Relaxed structures: Pnma SrCO3(101) on P42/nmc ZrO2(001)

1 cell of SrCO3(101) on 4 of ZrO2(001), with [010] along [110]; the film is strained by −0.4% and −1.1% in the plane and +2.0% along its normal. The learned potential PET-MAD placed the film on the substrate, for up to three pairs of terminations. DFT then relaxed up to 6 Å on each side of the interface, with the rest of the substrate held and the rest of the film rigid, and the same atoms of each slab alone.

The interface (16 C, 104 O, 16 Sr and 28 Zr atoms), relaxed in r2SCAN+rVV10:
164
Lattice="3.5958 3.5958 0 -7.1917 7.1917 0 0 0 51.2" pbc="T T F"
O -1.817 3.603 6.754
O 1.779 3.603 6.754
O -5.412 7.199 6.754
O -1.817 7.199 6.754
Zr 1.781 1.804 7.701
Zr -1.815 5.4 7.701
Zr 1.781 5.4 7.701
Zr -1.815 8.995 7.701
O -0.016 1.808 8.639
O -3.612 5.404 8.639
O -0.016 5.404 8.639
O -3.612 9 8.639
O -1.815 3.605 9.371
O 1.781 3.605 9.371
O -5.41 7.201 9.371
O -1.815 7.201 9.371
Zr -0.019 3.597 10.341
Zr 3.577 3.597 10.341
Zr -3.615 7.193 10.341
Zr -0.019 7.193 10.341
O -0.007 1.799 11.346
O -3.602 5.395 11.346
O -0.006 5.395 11.346
O -3.602 8.991 11.346
O -1.799 3.596 11.951
O 1.796 3.596 11.951
O -5.395 7.192 11.951
O -1.799 7.192 11.951
Zr -1.798 1.798 12.96
Zr 1.798 1.798 12.96
Zr -5.394 5.394 12.96
Zr -1.798 5.394 12.96
O 0 1.798 14.002
O -3.596 5.394 14.002
O 0 5.394 14.002
O -3.596 8.99 14.002
O -1.798 3.596 14.52
O 1.798 3.596 14.52
O -5.394 7.192 14.52
O -1.798 7.192 14.52
Zr 0 0 15.561
Zr -3.596 3.596 15.561
Zr 0 3.596 15.561
Zr -3.596 7.192 15.561
O 0 1.798 16.602
O -3.596 5.394 16.602
O 0 5.394 16.602
O -3.596 8.99 16.602
O -1.798 3.596 17.121
O 1.798 3.596 17.121
O -5.394 7.192 17.121
O -1.798 7.192 17.121
Zr -1.798 1.798 18.162
Zr 1.798 1.798 18.162
Zr -5.394 5.394 18.162
Zr -1.798 5.394 18.162
O 0.005 1.809 19.173
O -3.599 5.395 19.207
O -0.003 5.391 19.158
O -3.593 8.961 19.196
O -1.798 3.612 19.695
O -1.79 7.178 19.749
O 1.816 3.59 19.778
O -5.403 7.168 19.818
Zr -0.021 3.617 20.732
Zr -3.568 3.625 20.76
Zr -3.569 7.167 20.759
Zr -3.608 10.76 20.847
O 0.001 1.839 21.74
O 0.223 5.424 21.667
O -3.648 5.405 21.841
O -3.656 8.899 21.811
O -1.772 3.713 22.289
O -1.756 7.145 22.404
O 1.93 3.586 22.505
O -5.6 7.145 22.575
Zr -1.837 1.885 23.284
Zr 1.767 1.789 23.412
Zr -1.962 5.411 23.457
Zr -1.867 8.912 23.479
O -0.033 4.933 24.177
O -0.049 1.94 24.324
O -3.733 5.894 24.425
O -3.646 8.845 24.476
O -2.531 3.612 24.832
O -1.192 7.069 25.103
C 0.014 6.862 25.555
Sr -0.39 3.677 26.217
O 0.215 6.342 26.684
Sr -3.274 7.055 26.708
O 1.956 3.148 26.795
O 0.42 1.552 27.016
C 1.596 1.997 27.237
O -5.318 5.466 27.449
O -4.779 8.485 27.959
C -4.673 4.802 28.348
O -0.614 4.028 28.685
O -3.487 5.175 28.691
Sr -3.515 10.617 28.669
O -1.6 7.341 28.866
C 0.15 3.284 29.419
Sr 0.775 6.268 29.39
O -0.261 2.136 29.816
O 1.298 3.728 29.79
O -5.458 6.945 30.643
O -3.472 8.992 30.676
Sr -2.914 6.451 30.928
C -2.324 9.414 31.069
O -1.958 3.929 31.416
O -0.476 5.598 31.546
Sr 1.471 2.027 31.809
O -1.609 8.688 31.836
C -0.88 4.424 31.907
O 2.979 4.113 32.51
O -0.244 3.76 32.807
C -3.573 10.64 33.407
Sr 1.262 5.846 33.51
O -2.844 6.373 33.472
O -3.979 9.469 33.772
O -6.087 7.533 33.894
C -2.17 5.655 34.295
Sr -1.546 8.631 34.339
O -2.596 4.49 34.663
O -1.08 6.135 34.796
O 1.434 4.121 35.46
O -0.643 2.164 35.588
Sr -5.292 8.813 35.908
C 2.525 4.597 35.954
O -4.339 6.31 36.349
O -2.857 7.979 36.479
Sr -0.909 4.408 36.742
O 3.202 3.877 36.769
C -3.261 6.805 36.84
O 0.598 6.494 37.443
O -2.625 6.141 37.74
C 1.238 5.83 38.34
Sr -1.119 8.227 38.443
O -5.225 8.754 38.405
O 0.832 4.658 38.706
O -1.276 2.722 38.827
C -4.551 8.036 39.228
Sr 3.265 3.82 39.272
O -5.009 6.903 39.632
O -3.43 8.472 39.687
O -3.068 4.559 40.516
O -1.022 6.562 40.463
Sr -0.52 4.037 40.827
C 0.128 6.984 40.848
O 0.358 1.585 41.352
O 1.918 3.167 41.368
O 0.91 6.197 41.508
C 1.503 2.011 41.756
Sr -3.28 6.796 41.784
O -4.996 8.513 42.584
O -1.899 9.016 42.678
C -1.091 8.21 43.312
Sr -3.586 10.698 43.265
O -0.539 4.058 43.423
O -3.507 5.004 43.604
O -1.47 7.017 43.569
Sr 0.911 6.208 43.944
C 0.249 3.271 44.106
O -0.184 2.114 44.433
O 1.403 3.708 44.439

The strained slab of Pnma SrCO3(101) alone (16 C, 48 O and 16 Sr atoms), relaxed in r2SCAN+rVV10:
80
Lattice="3.5958 3.5958 0 -7.1917 7.1917 0 0 0 32" pbc="T T F"
O -3.076 4.55 6.701
O -1.069 6.55 6.7
C 0.088 6.986 7.027
Sr -0.564 4.04 7.166
O 0.26 1.647 7.514
O 1.812 3.239 7.562
O 0.881 6.196 7.703
C 1.435 2.044 7.825
Sr -3.274 6.753 7.861
O -4.957 8.439 8.48
O -1.862 8.936 8.547
Sr -3.575 10.653 9.345
C -1.171 8.246 9.38
O -0.57 4.063 9.604
O -3.619 5.077 9.778
O -1.591 7.093 9.772
C 0.209 3.278 10.27
Sr 0.858 6.223 10.29
O -0.191 2.105 10.602
O 1.36 3.701 10.66
O -5.471 6.947 11.491
O -3.446 8.959 11.464
Sr -2.935 6.426 11.863
C -2.321 9.407 11.902
O -1.962 3.933 12.287
O -0.48 5.601 12.417
Sr 1.468 2.031 12.68
O -1.613 8.692 12.707
C -0.884 4.427 12.778
O 2.975 4.116 13.381
O -0.248 3.764 13.678
O -2.848 6.377 14.343
C -3.577 10.644 14.278
Sr 1.258 5.85 14.381
O -3.983 9.472 14.643
O -6.091 7.536 14.765
C -2.174 5.659 15.166
Sr -1.55 8.635 15.21
O -2.6 4.493 15.534
O -1.084 6.138 15.667
O 1.43 4.124 16.331
O -0.647 2.168 16.459
C 2.521 4.601 16.825
Sr -5.296 8.816 16.779
O -4.343 6.314 17.22
O -2.861 7.982 17.35
O 3.198 3.881 17.64
Sr -0.913 4.412 17.613
C -3.265 6.808 17.711
O 0.594 6.497 18.314
O -2.628 6.145 18.611
C 1.234 5.833 19.211
Sr -1.123 8.231 19.314
O -5.229 8.758 19.276
O 0.828 4.662 19.576
O -1.28 2.726 19.698
Sr 3.261 3.824 20.143
C -4.555 8.04 20.099
O -5.013 6.907 20.503
O -3.434 8.476 20.558
O -1.026 6.565 21.334
O -3.072 4.562 21.387
Sr -0.523 4.041 21.698
C 0.124 6.987 21.719
O 0.354 1.589 22.224
O 1.914 3.171 22.239
O 0.906 6.201 22.379
C 1.499 2.015 22.627
Sr -3.284 6.8 22.655
O -4.999 8.517 23.455
O -1.903 9.019 23.549
Sr -3.59 10.702 24.136
C -1.095 8.214 24.183
O -0.543 4.062 24.294
O -1.474 7.02 24.44
O -3.511 5.008 24.475
Sr 0.907 6.211 24.815
C 0.245 3.275 24.977
O -0.188 2.118 25.304
O 1.399 3.711 25.31
